Trigonal ZnVF6 from first principles

This crystal was derived from BaVF6 (R-3; itself a constructed crystal) by replacing Ba by Zn.

We optimised the atoms and lattice with plane-wave r2SCAN in our DFT code, keeping the symmetry. We then ran AM05+SOC (VASP) on the result. For comparison we relaxed it with PBEsol (our DFT code).

Computing times, on virtual CPUs of a shared AMD EPYC server
Method | k-points | One run
r2SCAN (our DFT code) | 8×8×8 | 39 s on 1 CPU
PBEsol (our DFT code) | 8×8×8 | 30 s on 1 CPU
AM05+SOC (VASP) | 8×8×8 | not given
r2SCAN (our DFT code, second run) | 8×8×8 | 28 s on 1 CPU
r2SCAN-L (VASP) | 8×8×8 | not given
PBEsol+DMFT (w2dynamics) | 10×10×10 | not given
One run is the wall time to compute the 8-atom cell from scratch, at fixed geometry with those k-points, plus any analysis of its bands, orbitals and charges, which differs between methods. DMFT's k-points and times are for primitive cells, which can have fewer atoms, and one run covers its bands and all the iterations of its loop.

A machine-learned potential finds that this structure, once disturbed, distorts and gains at least 322 meV per atom. Bulk ZnVF6 was computed with parallel spins. At its relaxed geometry under PBEsol, the lower of two antiparallel starts ends within 15 meV per magnetic atom, so the true order is left open.

{"space_group": "R-3m (No. 166, hexagonal axes)", "abc_angstrom": [6.595, 6.595, 6.853], "angles": [90, 90, 120], "sites": [["F", "18h", 0.204, 0.4081, 0.0083], ["V", "3b", 0, 0, 0.5], ["Zn", "3a", 0, 0, 0]]}

Band gap (eV): r2SCAN gives 0.77, PBEsol gives 0.00, AM05+SOC gives 0.00
Formation energy (eV/atom): r2SCAN gives −2.606, PBEsol gives −2.311
Spin moment per atom (μB): r2SCAN gives 0.12, PBEsol gives 0.12, AM05+SOC gives 0.13
Volume per atom (Å³): r2SCAN gives 10.76, PBEsol gives 10.85

In r2SCAN the valence edge is mainly V d and F p; the conduction edge is mainly V d. The hybrid HSE06 in our DFT code has no result, as its cell changes shape by over a third as it relaxes. The machine-learned potential SevenNet-0 has no result, as its cell changes shape by over a third as it relaxes. Dynamical mean-field theory (PBEsol+DMFT in w2dynamics; U = 5.8 eV and J = 0.64 eV on V d; a static U of 12 eV on F p) describes the paramagnet at 600 K. Such results depend on U and J. The paramagnet is an insulator, but the Monte Carlo doesn't settle the size of its gap. It has unscreened d moments of up to 1.0 μB.

At 0 K, r2SCAN finds it unstable, with imaginary vibration at the zone centre (down to 136i cm⁻¹).